Relaxed surfaces of Sc2TiIr5B2 (P4/mbm)

Miller indices refer to the conventional cell with roughly a = 9.4 Å, c = 3.2 Å. A slab's termination, or an adsorbate's site, needn't be the most stable one. Unless it was free, the lattice is the bulk crystal's, which may come from another functional.

A (001) slab with B6Ir10Sc8 beyond the crystal's formula (B18Ir40Sc20Ti6), relaxed in r2SCAN:
84
Lattice="9.3249 0 0 0 9.3249 0 0 0 27.422" pbc="T T F"
Sc 3.063 1.606 7.65
Sc 7.634 2.971 7.633
Sc 1.668 6.33 7.593
Sc 6.269 7.726 7.65
B 1.228 3.441 7.714
B 8.103 5.891 7.714
B 3.525 8.188 7.761
Ir 9.315 4.652 8.92
Ir 4.662 0 9.124
Ir 7.329 0.661 9.079
Ir 0.669 1.999 9.088
Ir 5.323 2.667 9.079
Ir 2.66 4.018 9.092
Ir 6.662 5.331 9.088
Ir 4.004 6.651 9.109
Ir 8.68 7.322 9.092
Ir 1.989 8.666 9.109
B 5.863 1.201 10.523
Ti 9.265 0.022 10.556
Sc 3.032 1.642 10.647
Sc 7.689 3.027 10.621
B 1.158 3.502 10.568
Ti 4.684 4.603 10.556
B 8.165 5.82 10.568
Sc 1.619 6.282 10.611
Sc 6.305 7.694 10.647
B 3.508 8.171 10.579
Ir 9.322 4.659 12.103
Ir 4.007 6.667 12.142
Ir 2.005 8.669 12.142
Ir 4.667 0.005 12.175
Ir 7.296 0.666 12.23
Ir 0.646 2.027 12.169
Ir 5.328 2.634 12.23
Ir 2.634 4.01 12.164
Ir 6.689 5.309 12.169
Ir 8.672 7.296 12.164
Ti 0 0 13.711
B 5.805 1.142 13.74
Sc 3.012 1.651 13.711
Sc 7.706 3.043 13.725
B 1.121 3.541 13.711
Ti 4.662 4.662 13.711
B 8.204 5.784 13.711
Sc 1.619 6.282 13.697
Sc 6.313 7.674 13.711
B 3.52 8.183 13.682
Ir 3.996 6.691 15.192
Ir 2.029 8.659 15.192
Ir 4.658 9.32 15.247
Ir 7.32 0.655 15.279
Ir 0.653 2.029 15.258
Ir 5.318 2.657 15.279
Ir 2.636 4.016 15.253
Ir 0.003 4.666 15.319
Ir 6.691 5.315 15.258
Ir 8.679 7.298 15.253
B 5.817 1.154 16.843
Sc 3.02 1.631 16.775
Sc 7.705 3.043 16.811
Sc 1.635 6.298 16.8
Sc 6.293 7.683 16.775
B 1.16 3.505 16.854
Ti 4.641 4.722 16.866
B 8.167 5.822 16.854
B 3.462 8.124 16.899
Ti 0.059 9.303 16.866
Ir 4.663 0 18.298
Ir 7.336 0.658 18.313
Ir 0.644 2.003 18.33
Ir 5.321 2.674 18.313
Ir 2.663 3.994 18.334
Ir 6.665 5.307 18.33
Ir 4.002 6.658 18.343
Ir 8.656 7.326 18.334
Ir 1.995 8.664 18.343
Ir 0.01 4.672 18.502
B 5.799 1.137 19.661
B 1.222 3.434 19.708
B 8.097 5.884 19.708
Sc 3.056 1.599 19.772
Sc 7.657 2.994 19.829
Sc 1.691 6.354 19.788
Sc 6.262 7.719 19.772

A (001) slab with B6Ir12Sc8 beyond the crystal's formula (B14Ir32Sc16Ti4), relaxed in r2SCAN:
66
Lattice="9.3249 0 0 0 9.3249 0 0 0 27.422" pbc="T T F"
Ir 9.301 4.639 7.904
Sc 1.639 6.302 9.114
Sc 3.009 1.629 9.201
Sc 7.659 2.996 9.188
B 1.118 3.534 9.162
B 8.197 5.78 9.162
Sc 6.292 7.671 9.201
B 3.511 8.173 9.306
Ir 4.666 0.004 10.619
Ir 0.672 2.012 10.638
Ir 2.645 4.002 10.624
Ir 6.674 5.335 10.638
Ir 4.018 6.646 10.626
Ir 8.664 7.307 10.624
Ir 1.983 8.68 10.626
Ir 7.317 0.637 10.654
Ir 5.299 2.655 10.654
Ir 9.311 4.648 10.721
Ti 9.273 0.015 12.112
B 5.848 1.186 12.08
B 1.188 3.479 12.137
Ti 4.677 4.611 12.112
B 8.141 5.851 12.137
B 3.517 8.18 12.088
Sc 3.037 1.64 12.187
Sc 7.673 3.011 12.199
Sc 1.632 6.294 12.165
Sc 6.302 7.699 12.187
Ir 4.004 6.687 13.647
Ir 2.025 8.667 13.647
Ir 4.662 0 13.711
Ir 0.657 2.006 13.712
Ir 2.657 4.005 13.71
Ir 0 4.662 13.711
Ir 6.668 5.32 13.712
Ir 8.668 7.319 13.71
Ir 7.3 0.658 13.775
Ir 5.321 2.638 13.775
Sc 3.022 1.626 15.235
Sc 1.652 6.314 15.223
Sc 6.288 7.685 15.235
B 5.808 1.145 15.334
Sc 7.693 3.031 15.257
B 1.184 3.474 15.285
Ti 4.648 4.714 15.31
B 8.137 5.846 15.285
B 3.477 8.139 15.342
Ti 0.052 9.31 15.31
Ir 0.014 4.677 16.701
Ir 7.342 0.644 16.796
Ir 0.661 2.018 16.798
Ir 5.307 2.679 16.796
Ir 2.651 3.99 16.784
Ir 6.68 5.323 16.798
Ir 4.025 6.67 16.768
Ir 8.652 7.313 16.784
Ir 2.008 8.688 16.768
Ir 4.659 9.321 16.803
B 5.814 1.152 18.116
Sc 3.033 1.654 18.221
Sc 1.666 6.328 18.234
Sc 6.316 7.695 18.221
Sc 7.685 3.023 18.308
B 1.128 3.545 18.26
B 8.207 5.791 18.26
Ir 0.024 4.686 19.518

A (001) slab with B8Ir10Sc8 beyond the crystal's formula (B16Ir30Sc16Ti4), relaxed in r2SCAN:
66
Lattice="9.3249 0 0 0 9.3249 0 0 0 24.2915" pbc="T T F"
Sc 3.019 1.644 7.562
Sc 7.681 3.019 7.562
Sc 1.644 6.306 7.562
Sc 6.306 7.681 7.562
B 5.875 1.212 7.689
B 1.212 3.45 7.689
B 8.112 5.875 7.689
B 3.45 8.112 7.689
Ir 4.662 0 8.936
Ir 0 4.662 8.936
Ir 7.323 0.655 9.072
Ir 0.655 2.002 9.072
Ir 5.317 2.661 9.072
Ir 2.661 4.008 9.072
Ir 6.664 5.317 9.072
Ir 4.008 6.664 9.072
Ir 8.67 7.323 9.072
Ir 2.002 8.67 9.072
Ti 0 0 10.565
B 5.821 1.158 10.571
Sc 3.039 1.623 10.604
Sc 7.702 3.039 10.604
B 1.158 3.504 10.571
Ti 4.662 4.662 10.565
B 8.167 5.821 10.571
Sc 1.623 6.285 10.604
Sc 6.285 7.702 10.604
B 3.504 8.167 10.571
Ir 4.662 0 12.146
Ir 7.304 0.653 12.146
Ir 0.653 2.021 12.146
Ir 5.316 2.641 12.146
Ir 2.641 4.009 12.146
Ir 0 4.662 12.146
Ir 6.684 5.316 12.146
Ir 4.009 6.684 12.146
Ir 8.672 7.304 12.146
Ir 2.021 8.672 12.146
Ti 0 0 13.726
B 5.821 1.158 13.72
Sc 3.039 1.623 13.687
Sc 7.702 3.039 13.687
B 1.158 3.504 13.72
Ti 4.662 4.662 13.726
B 8.167 5.821 13.72
Sc 1.623 6.285 13.687
Sc 6.285 7.702 13.687
B 3.504 8.167 13.72
Ir 7.323 0.655 15.219
Ir 0.655 2.002 15.219
Ir 5.317 2.661 15.219
Ir 2.661 4.008 15.219
Ir 6.664 5.317 15.219
Ir 4.008 6.664 15.219
Ir 8.67 7.323 15.219
Ir 2.002 8.67 15.219
Ir 4.662 0 15.355
Ir 0 4.662 15.355
B 5.875 1.212 16.602
B 1.212 3.45 16.602
B 8.112 5.875 16.602
B 3.45 8.112 16.602
Sc 3.019 1.644 16.73
Sc 7.681 3.019 16.73
Sc 1.644 6.306 16.73
Sc 6.306 7.681 16.73
